Relaxed structures from a DFT study of these cases:
- Ag in place of one Al atom in the top plane of the Al-terminated RuAl(100) surface
- Ag in place of one Al atom 2.8 Å below the Al-terminated RuAl(100) surface
- Ag in place of one Al atom 5.8 Å below the Al-terminated RuAl(100) surface

They can include metastable forms, forms that only their symmetry keeps from distorting, and reference structures, such as a clean host or a free molecule. Many lattices were held, and may come from another functional. Learned potentials proposed many of the starting structures, and made any amorphous part.

A slab (40 Al and 32 Ru atoms), relaxed in rev-vdW-DF2 with the first 24 atoms held:
72
Lattice="8.4615 0 0 0 8.4615 0 0 0 25.5" pbc="T T F"
Al 0 0 5.5
Al 4.231 0 5.5
Al 2.115 2.115 5.5
Al 6.346 2.115 5.5
Al 0 4.231 5.5
Al 4.231 4.231 5.5
Al 2.115 6.346 5.5
Al 6.346 6.346 5.5
Ru 2.115 0 6.996
Ru 6.346 0 6.996
Ru 0 2.115 6.996
Ru 4.231 2.115 6.996
Ru 2.115 4.231 6.996
Ru 6.346 4.231 6.996
Ru 0 6.346 6.996
Ru 4.231 6.346 6.996
Al 0 0 8.492
Al 4.231 0 8.492
Al 2.115 2.115 8.492
Al 6.346 2.115 8.492
Al 0 4.231 8.492
Al 4.231 4.231 8.492
Al 2.115 6.346 8.492
Al 6.346 6.346 8.492
Ru 2.115 0 9.987
Ru 6.346 0 9.987
Ru 0 2.115 9.987
Ru 4.231 2.115 9.987
Ru 2.115 4.231 9.987
Ru 6.346 4.231 9.987
Ru 0 6.346 9.987
Ru 4.231 6.346 9.987
Al 0 0 11.477
Al 4.23 0 11.477
Al 2.115 2.115 11.477
Al 6.346 2.115 11.477
Al 0 4.231 11.477
Al 4.23 4.231 11.477
Al 2.115 6.346 11.477
Al 6.346 6.346 11.477
Ru 2.115 0 12.969
Ru 6.346 0 12.969
Ru 0 2.115 12.97
Ru 4.23 2.115 12.969
Ru 2.115 4.231 12.969
Ru 6.346 4.231 12.969
Ru 0 6.346 12.969
Ru 4.23 6.346 12.969
Al 0 0 14.456
Al 4.231 0 14.456
Al 2.116 2.115 14.456
Al 6.347 2.115 14.456
Al 0 4.23 14.456
Al 4.231 4.23 14.456
Al 2.116 6.346 14.456
Al 6.346 6.346 14.456
Ru 0.002 2.114 16.015
Ru 4.232 2.114 16.015
Ru 2.117 4.229 16.015
Ru 6.348 4.229 16.015
Ru 0.002 6.345 16.015
Ru 4.232 6.345 16.015
Ru 2.117 8.46 16.015
Ru 6.348 8.46 16.015
Al 2.118 2.113 17.273
Al 6.349 2.113 17.273
Al 0.003 4.229 17.273
Al 4.234 4.228 17.273
Al 2.118 6.344 17.273
Al 6.349 6.344 17.273
Al 0.003 8.459 17.273
Al 4.234 8.459 17.273

A slab (1 Ag, 39 Al and 32 Ru atoms), relaxed in rev-vdW-DF2 with the first 24 atoms held:
72
Lattice="8.4615 0 0 0 8.4615 0 0 0 25.5" pbc="T T F"
Al 0 0 5.5
Al 4.231 0 5.5
Al 2.115 2.115 5.5
Al 6.346 2.115 5.5
Al 0 4.231 5.5
Al 4.231 4.231 5.5
Al 2.115 6.346 5.5
Al 6.346 6.346 5.5
Ru 2.115 0 6.996
Ru 6.346 0 6.996
Ru 0 2.115 6.996
Ru 4.231 2.115 6.996
Ru 2.115 4.231 6.996
Ru 6.346 4.231 6.996
Ru 0 6.346 6.996
Ru 4.231 6.346 6.996
Al 0 0 8.492
Al 4.231 0 8.492
Al 2.115 2.115 8.492
Al 6.346 2.115 8.492
Al 0 4.231 8.492
Al 4.231 4.231 8.492
Al 2.115 6.346 8.492
Al 6.346 6.346 8.492
Ru 2.116 0 9.99
Ru 6.346 0 9.99
Ru 0 2.115 9.987
Ru 4.231 2.116 9.99
Ru 2.116 4.231 9.987
Ru 6.346 4.231 9.987
Ru 0 6.347 9.987
Ru 4.231 6.347 9.99
Al 0 0.001 11.477
Al 4.231 0.001 11.479
Al 2.116 2.116 11.477
Al 6.345 2.116 11.477
Al 0 4.231 11.476
Al 4.231 4.232 11.477
Al 2.116 6.347 11.477
Al 6.346 6.347 11.477
Ru 2.11 0.001 12.969
Ru 6.351 0.001 12.969
Ru 0 2.119 12.968
Ru 4.23 2.122 12.969
Ru 2.113 4.232 12.968
Ru 6.348 4.232 12.968
Ru 0 6.346 12.968
Ru 4.231 6.343 12.969
Al 0 0.002 14.461
Al 4.231 0.002 14.456
Al 2.108 2.124 14.454
Al 6.353 2.124 14.454
Al 0 4.233 14.457
Al 4.231 4.233 14.461
Al 2.108 6.341 14.454
Al 6.353 6.341 14.454
Ru 2.136 0.002 15.961
Ru 6.325 0.002 15.961
Ru 0 2.124 16.018
Ru 4.23 2.097 15.961
Ru 2.108 4.233 16.018
Ru 6.353 4.233 16.018
Ru 0 6.342 16.018
Ru 4.231 6.369 15.961
Al 0 0.002 17.231
Al 4.231 4.233 17.231
Al 2.151 2.082 17.288
Al 6.31 2.082 17.288
Al 0 4.233 17.289
Al 2.152 6.385 17.288
Al 6.31 6.384 17.288
Ag 4.231 0.002 17.796

A slab (1 Ag, 39 Al and 32 Ru atoms), relaxed in rev-vdW-DF2 with the first 24 atoms held:
72
Lattice="8.4615 0 0 0 8.4615 0 0 0 25.5" pbc="T T F"
Al 0 0 5.5
Al 4.231 0 5.5
Al 2.115 2.115 5.5
Al 6.346 2.115 5.5
Al 0 4.231 5.5
Al 4.231 4.231 5.5
Al 2.115 6.346 5.5
Al 6.346 6.346 5.5
Ru 2.115 0 6.996
Ru 6.346 0 6.996
Ru 0 2.115 6.996
Ru 4.231 2.115 6.996
Ru 2.115 4.231 6.996
Ru 6.346 4.231 6.996
Ru 0 6.346 6.996
Ru 4.231 6.346 6.996
Al 0 0 8.492
Al 4.231 0 8.492
Al 2.115 2.115 8.492
Al 6.346 2.115 8.492
Al 0 4.231 8.492
Al 4.231 4.231 8.492
Al 2.115 6.346 8.492
Al 6.346 6.346 8.492
Ru 2.116 0 9.987
Ru 6.346 0 9.987
Ru 0 2.121 9.985
Ru 4.231 2.115 9.987
Ru 2.11 4.23 9.985
Ru 6.352 4.23 9.985
Ru 0 6.34 9.985
Ru 4.231 6.347 9.987
Al 0 0 11.455
Al 4.231 -0.001 11.488
Al 2.113 2.118 11.476
Al 6.35 2.118 11.476
Al 0 4.23 11.492
Al 4.231 4.231 11.455
Al 2.113 6.342 11.476
Al 6.35 6.342 11.476
Ru 6.375 -0.001 12.959
Ru 0.001 2.109 12.968
Ru 4.232 2.143 12.959
Ru 2.122 4.229 12.968
Ru 6.342 4.23 12.968
Ru 4.232 6.317 12.96
Ru 0.002 6.35 12.968
Ru 2.088 8.46 12.959
Al 2.118 2.113 14.472
Al 6.348 2.113 14.471
Al 0.002 4.229 14.457
Al 4.232 4.229 14.478
Al 2.118 6.345 14.472
Al 6.348 6.345 14.471
Al 0.002 8.46 14.477
Ag 4.232 8.46 14.495
Ru 0.002 2.117 16.023
Ru 2.114 4.229 16.024
Ru 6.352 4.228 16.022
Ru 0.003 6.34 16.022
Ru 4.233 2.139 16.088
Ru 4.233 6.317 16.088
Ru 2.092 8.46 16.088
Ru 6.375 8.459 16.087
Al 2.101 2.129 17.309
Al 6.365 2.129 17.307
Al 0.001 4.229 17.282
Al 4.234 4.228 17.315
Al 2.102 6.328 17.308
Al 6.365 6.327 17.307
Al 0.002 8.459 17.315
Al 4.234 8.459 17.315

A slab (1 Ag, 39 Al and 32 Ru atoms), relaxed in rev-vdW-DF2 with the first 24 atoms held:
72
Lattice="8.4615 0 0 0 8.4615 0 0 0 25.5" pbc="T T F"
Al 0 0 5.5
Al 4.231 0 5.5
Al 2.115 2.115 5.5
Al 6.346 2.115 5.5
Al 0 4.231 5.5
Al 4.231 4.231 5.5
Al 2.115 6.346 5.5
Al 6.346 6.346 5.5
Ru 2.115 0 6.996
Ru 6.346 0 6.996
Ru 0 2.115 6.996
Ru 4.231 2.115 6.996
Ru 2.115 4.231 6.996
Ru 6.346 4.231 6.996
Ru 0 6.346 6.996
Ru 4.231 6.346 6.996
Al 0 0 8.492
Al 4.231 0 8.492
Al 2.115 2.115 8.492
Al 6.346 2.115 8.492
Al 0 4.231 8.492
Al 4.231 4.231 8.492
Al 2.115 6.346 8.492
Al 6.346 6.346 8.492
Ru 2.142 0 9.98
Ru 6.32 0 9.98
Ru 0 2.142 9.98
Ru 4.231 2.116 9.99
Ru 2.116 4.231 9.99
Ru 6.346 4.231 9.99
Ru 0 6.32 9.98
Ru 4.231 6.346 9.99
Ag 0 0 11.5
Al 4.231 0 11.494
Al 2.124 2.124 11.496
Al 6.338 2.124 11.496
Al 0 4.231 11.494
Al 4.231 4.231 11.499
Al 2.124 6.338 11.496
Al 6.338 6.338 11.496
Ru 2.148 0 13.014
Ru 6.314 0 13.013
Ru 0 2.148 13.013
Ru 4.23 2.112 13.006
Ru 2.111 4.231 13.006
Ru 6.35 4.231 13.006
Ru 0 6.314 13.014
Ru 4.23 6.35 13.006
Al 0 0 14.48
Al 4.23 0.001 14.51
Al 2.117 2.117 14.49
Al 6.344 2.118 14.49
Al 0 4.231 14.509
Al 4.23 4.231 14.48
Al 2.117 6.345 14.49
Al 6.344 6.345 14.49
Ru 2.117 0.001 16.053
Ru 6.344 0.001 16.053
Ru -0.001 2.118 16.053
Ru 4.23 2.118 16.054
Ru 2.117 4.231 16.054
Ru 6.344 4.232 16.054
Ru -0.001 6.345 16.053
Ru 4.23 6.345 16.054
Al 0 0.001 17.305
Al 4.23 0.001 17.313
Al 2.114 2.115 17.312
Al 6.346 2.115 17.312
Al -0.001 4.231 17.313
Al 4.23 4.231 17.31
Al 2.114 6.348 17.312
Al 6.347 6.348 17.312
